Relaxed structures from a DFT study of N on O's site in amorphous In-Ga-Zn oxide (In:Ga:Zn = 2:2:1)

They can include metastable forms and reference structures, such as a clean host or a free molecule. Learned potentials proposed many of the starting structures, and made any amorphous part.

A periodic cell (Ga28In28NO97Zn14, charge +1), relaxed in r2SCAN:
168
Lattice="13.0712 0 0 0 13.0712 0 0 0 13.0712" pbc="T T T"
O 1.3 3.875 0.072
O 7.382 12.622 0.166
Ga 11.109 10.356 0.346
Ga 1.39 5.759 0.355
O 7.794 7.221 0.444
O 1.428 11.99 0.373
Ga 7.367 5.42 0.513
In 10.759 5.222 0.607
O 8.765 4.178 0.676
O 3.3 5.464 0.715
In 10.956 0.92 0.903
O 11.622 3.359 0.938
O 7.214 10.106 0.861
O 10.196 11.85 0.984
O 12.475 9.347 1.077
Ga 1.058 10.357 1.147
In 6.167 8.382 1.176
In 5.736 11.584 1.249
O 4.303 0.043 1.341
O 6.574 1.922 1.283
O 4.411 9.892 1.27
O 4.033 3.079 1.378
Ga 4.914 1.64 2.028
Zn 4.557 4.866 2.096
O 6.49 5.194 2.134
O 1.047 6.259 2.204
O 10.821 6.572 2.221
In 12.601 7.645 2.203
In 8.173 2.859 2.325
O 9.44 1.259 2.356
In 8.709 12.319 2.419
O 12.201 1.159 2.603
In 12.723 3.176 2.649
O 2.011 9.616 2.599
O 0.06 11.341 2.674
O 5.237 8.08 2.987
O 6.772 12.118 3.044
Ga 3.857 9.445 3.054
O 1.537 3.617 3.285
Ga 0.232 12.985 3.388
Ga 1.952 5.422 3.586
O 9.366 4.477 3.71
O 3.75 5.514 3.718
O 1.925 0.485 3.802
O 4.45 1.565 3.807
Ga 9.984 6.26 3.806
Ga 0.806 10.172 3.918
O 7.027 3.059 4.043
O 4.508 11.052 4.032
Zn 2.65 2.303 4.121
O 12.737 8.739 4.077
O 9.883 12.163 4.125
Zn 3.696 12.809 4.114
In 7.211 5.13 4.154
O 8.35 6.977 4.225
Zn 10.814 0.758 4.389
O 11.995 3.638 4.56
In 4.599 7.102 4.795
O 3.332 8.725 4.755
Ga 6.256 11.51 4.804
O 12.557 0.199 5.088
Zn 5.987 1.837 5.099
O 11.107 6.823 5.135
Ga 10.236 3.604 5.159
O 1.286 5.612 5.272
O 7.647 10.361 5.253
O 1.351 11.031 5.38
O 9.709 1.908 5.483
O 5.929 5.651 5.632
Ga 11.722 8.533 5.579
Zn 0.488 3.726 5.724
O 6.223 0.037 5.782
In 8.423 8.353 5.79
O 10.21 9.496 5.889
In 9.315 11.421 5.925
In 3.299 10.447 5.975
In 1.297 0.081 6.085
O 1.972 2.394 6.057
O 3.352 12.691 6.168
O 6.432 8.135 6.41
O 9.959 4.677 6.613
O 5.039 2.648 6.652
O 5.284 10.798 6.773
In 11.544 6.003 7.035
O 4.01 6.914 7.004
In 2.09 5.842 7.114
O 12.448 7.954 7.226
Ga 3.327 2.705 7.335
Ga 5.859 6.599 7.295
O 0.076 4.686 7.41
In 9.458 1.653 7.561
Ga 6.273 9.555 7.612
O 9.273 12.627 7.575
In 4.953 12.86 7.561
Zn 6.159 3.719 7.728
O 9.002 7.292 7.7
O 2.497 9.791 7.748
O 11.499 2.023 7.952
O 8.042 3.171 8.04
O 0.892 13.008 8.135
O 2.925 4.261 8.231
O 7.989 9.981 8.159
In 8.822 5.226 8.403
O 6.673 5.483 8.451
O 3.519 1.414 8.665
In 3.461 8.29 8.7
Ga 12.48 0.753 8.848
O 5.52 8.433 8.934
Ga 12.432 8.811 8.876
O 10.949 5.505 9.018
O 2.041 6.811 8.95
Ga 9 8.627 9.002
Zn 8.098 11.802 8.989
In 12.209 3.69 9.056
O 6.52 13.027 9.079
O 0.025 10.441 9.273
In 2.014 11.078 9.326
O 4.04 11.854 9.276
O 10.672 9.249 9.357
Zn 7.179 1.773 9.517
Zn 1.936 0.982 9.63
O 5.654 3.065 9.61
O 9.129 1.637 9.799
O 0.351 2.063 9.914
In 2.348 5.107 10.122
O 11.603 12.906 10.128
Zn 11.316 10.909 10.212
Zn 4.273 1.897 10.42
O 0.386 4.687 10.51
O 12.932 7.888 10.453
O 2.809 9.258 10.532
O 8.109 8.235 10.604
O 9.268 11.738 10.64
Ga 5.35 11.999 10.572
Zn 6.219 8.778 10.729
Ga 9.975 0.362 10.813
O 6.653 10.704 10.781
In 11.925 6.109 10.94
O 1.665 12.554 10.871
O 11.229 3.592 11.098
Ga 5.845 4.039 11.132
O 8.929 5.3 11.097
O 3.896 4.272 11.333
Ga 1.442 8.249 11.331
O 5.341 0.613 11.527
In 9.255 3.203 11.573
O 7.174 2.723 11.685
N 9.946 6.123 11.823
O 2.179 6.588 11.797
O 2.888 1.853 11.905
In 12.992 2.871 11.95
O 12.092 11.064 12.034
Ga 0.214 12.442 12.047
O 4.312 11.315 12.118
Ga 8.994 7.755 12.157
O 6.077 5.411 12.259
O 5.002 8.215 12.268
In 8.201 10.906 12.253
O 9.652 1.277 12.383
Zn 4.235 6.392 12.404
Ga 3.683 9.616 12.495
O 9.73 9.387 12.643
O 12.628 0.956 12.687
Ga 6.754 1.169 12.664
In 3.126 12.972 12.651
Ga 3.102 3.469 12.932
O 1.899 9.179 12.92
O 12.625 6.25 13.057

A periodic cell (Ga28In28NO97Zn14, charge +1), relaxed in HSE06:
168
Lattice="13.0712 0 0 0 13.0712 0 0 0 13.0712" pbc="T T T"
O 1.297 3.862 0.014
O 7.388 12.617 0.171
Ga 1.379 5.74 0.344
O 7.778 7.229 0.434
Ga 11.108 10.364 0.355
O 1.427 11.986 0.371
Ga 7.377 5.423 0.484
O 8.764 4.182 0.726
In 10.775 5.238 0.652
O 3.275 5.449 0.692
In 10.959 0.899 0.91
O 7.206 10.102 0.854
O 11.629 3.382 0.96
O 10.226 11.853 1.037
O 12.475 9.351 1.086
Ga 1.062 10.353 1.145
In 6.163 8.39 1.158
O 4.337 0.038 1.308
O 6.57 1.902 1.296
O 4.042 3.077 1.34
O 4.418 9.944 1.261
In 5.777 11.595 1.293
Ga 4.897 1.642 2.012
Zn 4.546 4.868 2.065
O 6.473 5.232 2.103
O 1.034 6.258 2.199
In 12.616 7.661 2.22
O 9.441 1.257 2.347
In 8.168 2.837 2.316
O 10.85 6.587 2.25
In 8.753 12.322 2.464
O 12.208 1.143 2.599
O 2.022 9.615 2.59
In 12.703 3.151 2.665
O 0.086 11.337 2.68
O 5.214 8.095 2.946
Ga 3.869 9.482 3.04
O 6.825 12.095 3.062
O 1.521 3.6 3.249
Ga 0.244 12.979 3.388
Ga 1.923 5.395 3.572
O 9.382 4.501 3.713
O 3.714 5.519 3.673
O 1.932 0.471 3.81
O 4.441 1.581 3.787
Ga 10.014 6.271 3.835
Ga 0.83 10.168 3.917
O 7.048 3.088 4.029
O 4.531 11.069 4.028
Zn 2.624 2.295 4.125
In 7.231 5.162 4.084
O 12.752 8.747 4.088
O 8.384 6.994 4.235
O 9.902 12.174 4.165
Zn 3.714 12.825 4.155
Zn 10.841 0.757 4.446
O 11.993 3.602 4.567
In 4.549 7.099 4.723
O 3.349 8.753 4.74
Ga 6.269 11.514 4.822
O 12.583 0.186 5.089
Zn 5.968 1.874 5.086
Ga 10.232 3.609 5.149
O 11.151 6.823 5.151
O 1.309 5.571 5.279
O 7.665 10.377 5.278
O 1.373 11.021 5.379
O 9.72 1.92 5.504
O 5.921 5.711 5.513
Ga 11.736 8.535 5.588
O 6.181 0.054 5.768
Zn 0.47 3.719 5.752
In 8.426 8.366 5.792
O 10.218 9.492 5.88
In 9.338 11.408 5.942
In 3.31 10.443 5.984
In 1.3 0.056 6.094
O 1.965 2.388 6.059
O 3.347 12.678 6.185
O 6.46 8.145 6.431
O 5.018 2.692 6.634
O 9.969 4.718 6.569
O 5.296 10.79 6.769
O 4.007 6.905 6.964
In 2.107 5.82 7.11
In 11.543 6.022 7.063
Ga 5.85 6.576 7.194
O 12.437 7.965 7.245
Ga 3.317 2.698 7.333
O 0.05 4.696 7.423
In 9.449 1.649 7.572
Ga 6.274 9.548 7.63
O 9.276 12.632 7.566
In 4.953 12.833 7.558
O 9.021 7.309 7.692
Zn 6.165 3.684 7.751
O 2.526 9.794 7.756
O 11.469 2.045 7.977
O 8.062 3.174 8.013
O 0.857 13.038 8.12
O 2.9 4.246 8.235
O 7.984 9.976 8.185
In 8.806 5.225 8.286
O 6.684 5.487 8.351
O 3.511 1.416 8.663
In 3.462 8.272 8.684
Ga 12.462 0.776 8.851
O 2.067 6.789 8.931
Ga 12.43 8.813 8.896
O 10.89 5.489 9.021
O 5.492 8.466 8.951
Ga 9.007 8.625 9.011
Zn 8.11 11.802 8.987
In 12.185 3.703 9.066
O 6.516 13.007 9.052
O 0.046 10.429 9.289
O 4.035 11.86 9.269
O 10.673 9.264 9.362
In 2.039 11.036 9.365
Zn 1.914 0.961 9.61
Zn 7.168 1.737 9.55
O 5.682 3.055 9.628
O 9.103 1.642 9.814
O 0.337 2.073 9.921
In 2.322 5.097 10.12
O 11.571 12.917 10.106
Zn 11.331 10.926 10.211
Zn 4.275 1.876 10.41
O 0.358 4.705 10.489
O 12.928 7.862 10.453
O 2.795 9.232 10.515
O 8.127 8.226 10.615
Ga 5.343 11.984 10.567
Zn 6.227 8.767 10.73
O 9.245 11.757 10.658
Ga 9.961 0.372 10.819
O 6.638 10.695 10.805
O 1.647 12.541 10.862
In 11.9 6.1 10.959
O 11.215 3.594 11.102
Ga 5.833 4.014 11.16
O 3.881 4.24 11.31
O 8.928 5.314 11.26
Ga 1.442 8.232 11.328
O 5.384 0.603 11.494
In 9.253 3.213 11.613
O 7.174 2.729 11.727
O 2.179 6.576 11.781
O 2.916 1.815 11.909
In 12.961 2.864 11.945
N 9.959 6.128 11.902
O 12.078 11.087 12.045
O 4.261 11.314 12.066
Ga 0.217 12.446 12.054
Ga 9.005 7.769 12.18
O 6.058 5.406 12.255
O 4.99 8.218 12.287
In 8.181 10.909 12.252
O 9.677 1.29 12.389
Zn 4.219 6.389 12.396
Ga 3.685 9.624 12.507
O 12.62 0.956 12.689
Ga 6.747 1.156 12.676
O 9.719 9.412 12.66
In 3.123 12.952 12.657
Ga 3.091 3.448 12.907
O 1.9 9.184 12.906
O 12.634 6.239 13.052

A periodic cell (Ga28In28NO97Zn14, net moment 1 μB), relaxed in r2SCAN:
168
Lattice="13.0712 0 0 0 13.0712 0 0 0 13.0712" pbc="T T T"
O 1.296 3.933 0.122
O 12.753 6.317 0.065
O 7.361 12.647 0.166
Ga 1.506 5.813 0.359
O 7.732 7.239 0.43
Ga 11.111 10.434 0.384
O 1.455 11.989 0.389
Ga 7.368 5.43 0.496
O 8.779 4.202 0.586
In 10.845 5.115 0.582
O 3.399 5.481 0.66
O 7.144 10.084 0.747
In 11.001 0.981 0.935
O 10.248 11.927 1.05
O 11.607 3.273 1.12
In 6.077 8.378 1.092
O 12.463 9.367 1.055
Ga 1.065 10.347 1.126
O 4.383 9.887 1.225
In 5.73 11.567 1.243
O 4.294 0.017 1.346
O 6.514 1.939 1.264
O 3.953 3.047 1.364
Ga 4.865 1.637 2.018
Zn 4.594 4.812 2.04
O 6.541 5.094 2.119
In 12.635 7.584 2.05
O 1.201 6.337 2.2
O 10.901 6.464 2.244
O 9.392 1.31 2.29
In 8.124 2.901 2.262
In 8.714 12.384 2.42
O 2.018 9.59 2.564
O 12.179 1.093 2.71
O 0.067 11.295 2.682
In 12.752 3.107 2.757
O 5.217 8.069 2.938
Ga 3.849 9.44 3.016
O 6.793 12.057 3.031
O 1.556 3.601 3.331
Ga 0.244 12.909 3.441
Ga 1.997 5.407 3.557
O 9.364 4.453 3.736
O 3.796 5.443 3.67
O 1.921 0.479 3.825
O 4.446 1.549 3.806
Ga 10.013 6.226 3.795
Ga 0.823 10.097 3.902
O 7.032 3.037 4.04
O 12.759 8.658 4.028
O 4.519 11.037 4.009
O 9.877 12.174 4.124
Zn 3.695 12.788 4.093
Zn 2.664 2.292 4.181
In 7.231 5.107 4.157
O 8.368 6.949 4.207
Zn 10.874 0.723 4.41
O 11.998 3.636 4.619
In 4.56 7.075 4.718
O 3.328 8.718 4.721
Ga 6.281 11.466 4.801
Zn 6.003 1.806 5.08
O 12.571 0.086 5.152
Ga 10.235 3.581 5.177
O 1.341 5.639 5.232
O 11.037 6.801 5.198
O 7.673 10.313 5.257
O 1.397 11.007 5.328
O 9.748 1.867 5.455
Ga 11.765 8.483 5.538
O 5.872 5.637 5.551
Zn 0.5 3.813 5.737
O 6.26 0.008 5.754
In 8.494 8.299 5.795
O 10.258 9.465 5.866
In 9.345 11.377 5.907
In 3.333 10.435 5.957
In 1.328 0.069 6.106
O 1.916 2.385 6.087
O 3.38 12.684 6.162
O 6.517 8.081 6.425
O 4.958 2.481 6.665
O 9.939 4.588 6.678
O 5.327 10.778 6.742
O 3.999 6.976 6.956
In 2.042 5.955 7.091
In 11.333 6.101 7.174
Ga 5.816 6.553 7.209
O 12.463 7.948 7.221
Ga 3.255 2.698 7.38
O 0.025 4.849 7.355
In 9.517 1.582 7.517
In 4.989 12.906 7.529
Ga 6.318 9.526 7.58
O 9.294 12.562 7.569
Zn 6.089 3.603 7.683
O 9.154 7.185 7.73
O 2.5 9.817 7.727
O 11.585 2.014 7.895
O 7.952 2.952 7.869
O 2.865 4.323 8.147
O 8.041 9.904 8.15
O 0.984 13.02 8.166
O 6.612 5.403 8.314
In 8.732 5.015 8.408
In 3.49 8.344 8.698
Ga 12.543 0.741 8.824
O 3.48 1.555 8.814
In 12.329 3.719 8.928
O 2.058 6.873 8.941
O 5.537 8.465 8.929
Ga 12.47 8.809 8.865
Ga 9.044 8.554 9.019
Zn 8.095 11.743 8.979
O 10.944 5.364 9.136
O 6.54 13.025 9.075
O 4.046 11.894 9.207
O 0.045 10.439 9.262
In 2.007 11.165 9.261
O 10.703 9.216 9.37
Zn 7.261 1.74 9.47
O 5.775 3.126 9.618
O 9.284 1.653 9.723
Zn 1.972 1.107 9.861
O 0.271 2.089 9.951
In 2.346 5.137 10.079
O 11.664 12.861 10.071
Zn 11.352 10.88 10.222
O 8.356 4.684 10.449
O 12.961 7.873 10.428
Zn 4.3 2.246 10.521
O 0.385 4.672 10.476
O 2.818 9.3 10.516
Ga 5.327 12.065 10.527
O 8.125 8.233 10.628
O 9.288 11.739 10.604
Zn 6.236 8.829 10.714
O 6.656 10.764 10.706
Ga 10.049 0.333 10.75
Ga 6.612 4.182 10.845
O 1.665 12.547 10.884
In 11.954 6.106 10.982
O 3.77 4.219 11.266
Ga 1.465 8.251 11.299
O 5.215 0.661 11.535
In 9.342 3.145 11.519
O 7.319 2.509 11.618
O 11.237 3.955 11.614
O 2.225 6.607 11.758
O 2.744 1.847 11.906
In 13.031 2.913 11.982
O 12.083 11.119 12.051
O 4.328 11.311 12.074
Ga 0.237 12.467 12.083
O 6.11 5.269 12.218
Zn 4.325 6.244 12.232
N 10.244 6.541 12.157
Ga 8.981 7.892 12.243
O 4.99 8.184 12.195
In 8.166 10.979 12.213
O 9.843 1.256 12.31
Ga 3.675 9.61 12.418
In 3.154 12.98 12.625
O 12.705 1 12.73
Ga 6.659 1.161 12.652
O 9.686 9.536 12.688
Ga 3.078 3.485 12.89
O 1.894 9.181 12.89

A periodic cell (Ga28In28NO97Zn14, net moment 1 μB), relaxed in HSE06:
168
Lattice="13.0712 0 0 0 13.0712 0 0 0 13.0712" pbc="T T T"
O 1.285 3.922 0.083
O 12.741 6.31 0.063
O 7.362 12.64 0.156
Ga 1.487 5.798 0.348
O 7.717 7.246 0.422
Ga 11.111 10.442 0.389
O 1.464 11.99 0.39
Ga 7.356 5.44 0.507
O 8.762 4.217 0.625
In 10.832 5.111 0.592
O 3.371 5.472 0.644
O 7.137 10.082 0.737
In 11.007 0.987 0.945
In 6.07 8.391 1.078
O 12.465 9.374 1.062
Ga 1.072 10.348 1.128
O 10.28 11.933 1.091
O 11.589 3.282 1.156
O 4.394 9.927 1.216
O 4.325 0.017 1.313
O 6.506 1.933 1.26
O 3.947 3.047 1.34
In 5.763 11.577 1.265
Ga 4.851 1.64 1.999
Zn 4.564 4.816 2.029
In 12.626 7.584 2.036
O 6.503 5.141 2.115
In 8.117 2.877 2.249
O 1.173 6.33 2.192
O 10.907 6.463 2.249
O 9.385 1.303 2.274
In 8.76 12.379 2.454
O 2.03 9.593 2.558
O 12.18 1.085 2.724
O 0.091 11.294 2.689
In 12.718 3.096 2.786
O 5.197 8.08 2.904
Ga 3.861 9.468 3.004
O 6.843 12.035 3.031
O 1.524 3.594 3.323
Ga 0.251 12.904 3.45
Ga 1.958 5.397 3.55
O 3.752 5.453 3.647
O 1.924 0.467 3.841
O 4.434 1.559 3.783
O 9.369 4.472 3.765
Ga 10.03 6.232 3.806
Ga 0.836 10.087 3.899
O 7.041 3.056 4.016
O 12.759 8.661 4.028
O 4.543 11.049 4.003
In 7.245 5.126 4.111
Zn 3.709 12.8 4.129
Zn 2.638 2.286 4.178
O 8.392 6.964 4.208
O 9.89 12.185 4.162
Zn 10.897 0.723 4.464
O 11.988 3.62 4.642
In 4.525 7.074 4.663
O 3.349 8.739 4.709
Ga 6.297 11.469 4.795
Zn 5.976 1.837 5.069
O 12.594 0.071 5.164
Ga 10.227 3.595 5.201
O 1.352 5.627 5.242
O 11.056 6.791 5.209
O 7.683 10.324 5.274
O 1.415 10.995 5.324
O 9.762 1.879 5.481
O 5.876 5.694 5.464
Ga 11.771 8.474 5.538
O 6.22 0.015 5.733
Zn 0.495 3.814 5.752
In 8.5 8.298 5.794
O 10.258 9.454 5.855
In 9.36 11.359 5.92
In 3.341 10.427 5.958
In 1.336 0.047 6.118
O 1.913 2.378 6.089
O 3.379 12.669 6.177
O 6.555 8.083 6.454
O 4.942 2.555 6.634
O 9.94 4.602 6.699
O 5.332 10.759 6.746
O 4.005 6.968 6.93
In 2.065 5.939 7.086
Ga 5.818 6.539 7.142
In 11.328 6.11 7.194
O 12.445 7.955 7.23
Ga 3.253 2.7 7.375
O 0.015 4.86 7.358
In 9.52 1.575 7.53
In 5.001 12.844 7.521
Ga 6.324 9.516 7.599
O 9.299 12.563 7.555
Zn 6.104 3.59 7.7
O 9.173 7.191 7.744
O 2.527 9.825 7.733
O 11.571 2.024 7.922
O 7.965 2.936 7.875
O 2.835 4.313 8.152
O 6.632 5.404 8.243
O 8.04 9.904 8.172
O 0.971 13.026 8.166
In 8.73 5.016 8.405
In 3.488 8.335 8.688
Ga 12.54 0.75 8.83
O 3.472 1.57 8.811
In 12.335 3.728 8.919
O 2.081 6.86 8.924
O 5.515 8.485 8.94
Ga 12.467 8.804 8.874
Ga 9.053 8.558 9.028
Zn 8.111 11.747 8.977
O 10.95 5.359 9.147
O 6.539 13.009 9.051
O 4.04 11.904 9.204
O 0.066 10.422 9.269
In 2.019 11.147 9.279
O 10.709 9.227 9.376
Zn 7.257 1.725 9.465
O 5.795 3.126 9.635
O 9.273 1.635 9.736
Zn 1.966 1.097 9.851
O 0.264 2.096 9.955
O 11.645 12.861 10.05
In 2.32 5.136 10.077
Zn 11.38 10.885 10.222
O 8.36 4.662 10.434
O 12.964 7.854 10.424
Zn 4.302 2.241 10.507
O 0.365 4.673 10.472
O 2.81 9.285 10.504
Ga 5.321 12.059 10.524
O 8.137 8.237 10.639
O 9.272 11.743 10.62
Zn 6.237 8.822 10.715
O 6.642 10.76 10.722
Ga 10.048 0.322 10.761
Ga 6.631 4.161 10.873
O 1.651 12.542 10.88
In 11.944 6.102 10.993
O 3.746 4.223 11.253
Ga 1.465 8.246 11.297
O 5.242 0.654 11.513
In 9.352 3.128 11.495
O 7.337 2.509 11.645
O 11.223 3.958 11.649
O 2.209 6.602 11.751
O 2.773 1.826 11.901
In 13.008 2.91 11.973
O 4.29 11.312 12.035
O 12.078 11.141 12.062
Ga 0.246 12.474 12.099
O 6.113 5.267 12.216
Zn 4.311 6.23 12.224
N 10.245 6.546 12.175
O 4.978 8.184 12.207
In 8.148 10.975 12.207
O 9.878 1.265 12.308
Ga 8.982 7.903 12.259
Ga 3.673 9.616 12.417
In 3.158 12.97 12.622
O 12.706 1.008 12.738
Ga 6.658 1.15 12.653
O 9.678 9.55 12.707
Ga 3.065 3.478 12.87
O 1.894 9.193 12.878

A periodic cell (Ga28In28NO97Zn14, charge -1), relaxed in r2SCAN:
168
Lattice="13.0712 0 0 0 13.0712 0 0 0 13.0712" pbc="T T T"
O 1.327 3.926 0.117
O 12.815 6.397 0.13
O 7.4 12.604 0.159
Ga 11.128 10.395 0.347
Ga 1.53 5.815 0.391
O 7.766 7.22 0.448
O 1.453 12.006 0.363
Ga 7.38 5.418 0.484
O 8.763 4.154 0.627
In 10.814 5.284 0.67
O 3.415 5.486 0.679
O 7.183 10.082 0.798
In 10.986 0.938 0.885
O 11.653 3.405 0.957
O 10.251 11.897 1.002
In 6.126 8.361 1.119
O 12.495 9.395 1.078
Ga 1.079 10.38 1.127
O 4.407 9.871 1.243
In 5.737 11.558 1.223
O 4.288 0 1.341
O 6.54 1.858 1.289
O 4.006 3.052 1.351
Ga 4.869 1.614 2.011
Zn 4.592 4.821 2.069
O 6.534 5.121 2.117
In 12.703 7.617 2.082
O 9.43 1.291 2.305
In 8.124 2.865 2.266
O 1.237 6.333 2.259
O 10.937 6.549 2.335
In 8.696 12.358 2.356
O 12.193 1.165 2.628
O 2.023 9.645 2.584
In 12.737 3.185 2.666
O 0.07 11.352 2.675
O 5.223 8.063 2.953
Ga 3.858 9.442 3.029
O 6.782 12.074 3.027
O 1.56 3.583 3.272
Ga 0.24 12.983 3.398
Ga 1.995 5.37 3.608
O 9.383 4.484 3.734
O 3.796 5.421 3.716
O 1.93 0.475 3.825
O 4.439 1.554 3.798
Ga 10.027 6.258 3.863
Ga 0.805 10.159 3.905
O 7.048 3.044 4.037
O 12.767 8.704 4.047
O 4.516 11.037 4.031
In 7.247 5.121 4.139
O 9.88 12.164 4.058
Zn 3.706 12.797 4.125
Zn 2.646 2.292 4.176
Zn 10.832 0.748 4.322
O 8.381 6.972 4.25
O 12.003 3.636 4.573
In 4.563 7.076 4.732
O 3.325 8.717 4.727
Ga 6.277 11.486 4.801
O 12.55 0.152 5.097
Zn 5.989 1.831 5.08
Ga 10.244 3.589 5.17
O 11.101 6.805 5.228
O 1.314 5.557 5.28
O 7.668 10.338 5.255
O 9.76 1.874 5.443
O 1.363 11.01 5.373
O 5.907 5.662 5.547
Ga 11.777 8.505 5.561
O 6.213 0.025 5.758
Zn 0.436 3.744 5.803
In 8.458 8.328 5.839
O 10.254 9.473 5.856
In 9.368 11.389 5.855
In 3.316 10.43 5.969
In 1.29 0.063 6.099
O 1.906 2.367 6.085
O 3.352 12.674 6.174
O 6.456 8.118 6.424
O 4.933 2.601 6.586
O 9.962 4.609 6.663
O 5.305 10.782 6.768
O 3.982 6.938 6.965
In 2.039 5.883 7.127
In 11.418 6.073 7.168
Ga 5.814 6.564 7.213
O 12.487 7.968 7.233
Ga 3.262 2.692 7.365
O 0.015 4.76 7.443
In 9.516 1.58 7.512
O 9.312 12.55 7.525
Ga 6.288 9.535 7.623
In 4.955 12.877 7.557
Zn 6.097 3.623 7.662
O 9.063 7.227 7.707
O 2.5 9.789 7.74
O 7.946 2.961 7.806
O 11.561 2.038 7.944
O 2.859 4.274 8.205
O 8.018 9.911 8.167
O 0.966 13.034 8.162
O 6.595 5.414 8.32
In 8.736 5.054 8.383
O 3.567 1.481 8.741
In 3.474 8.305 8.714
Ga 12.568 0.813 8.874
Ga 12.464 8.833 8.873
O 2.04 6.843 8.953
O 5.522 8.449 8.957
Ga 9.031 8.555 9.031
Zn 8.135 11.761 8.957
In 12.171 3.743 9.101
O 10.9 5.52 9.113
O 6.535 12.98 9.065
O 0.018 10.484 9.227
O 4.042 11.849 9.244
In 2.006 11.128 9.282
Zn 7.239 1.731 9.436
O 10.694 9.229 9.359
O 5.753 3.083 9.593
O 9.187 1.563 9.676
Zn 2.024 1.062 9.765
O 0.414 2.138 9.924
In 2.288 5.115 10.12
O 11.689 12.933 10.14
Zn 11.331 10.924 10.201
O 8.291 4.601 10.36
Zn 4.31 2.196 10.519
O 12.968 7.933 10.453
O 2.813 9.289 10.527
Ga 5.356 12.027 10.536
O 0.322 4.776 10.571
O 9.32 11.732 10.604
O 8.162 8.229 10.658
Zn 6.27 8.777 10.739
O 6.669 10.721 10.739
Ga 10.027 0.371 10.765
Ga 6.57 4.16 10.823
O 1.682 12.553 10.869
In 11.886 6.223 11.03
O 11.251 3.521 11.092
O 3.779 4.237 11.264
Ga 1.473 8.246 11.341
O 5.26 0.618 11.533
In 9.307 3.232 11.586
O 7.291 2.531 11.652
O 2.259 6.616 11.777
O 2.821 1.843 11.901
In 13.031 2.923 11.98
O 12.111 11.093 12.026
Ga 0.229 12.477 12.043
N 10.111 6.243 12.073
O 4.348 11.29 12.097
O 6.121 5.271 12.203
Zn 4.334 6.231 12.23
Ga 9.091 7.745 12.229
O 5.014 8.173 12.22
In 8.205 10.9 12.207
O 9.747 1.266 12.335
Ga 3.701 9.589 12.442
Ga 6.707 1.13 12.649
In 3.166 12.966 12.608
O 12.704 0.998 12.727
O 9.722 9.457 12.677
Ga 3.111 3.485 12.887
O 1.919 9.185 12.921
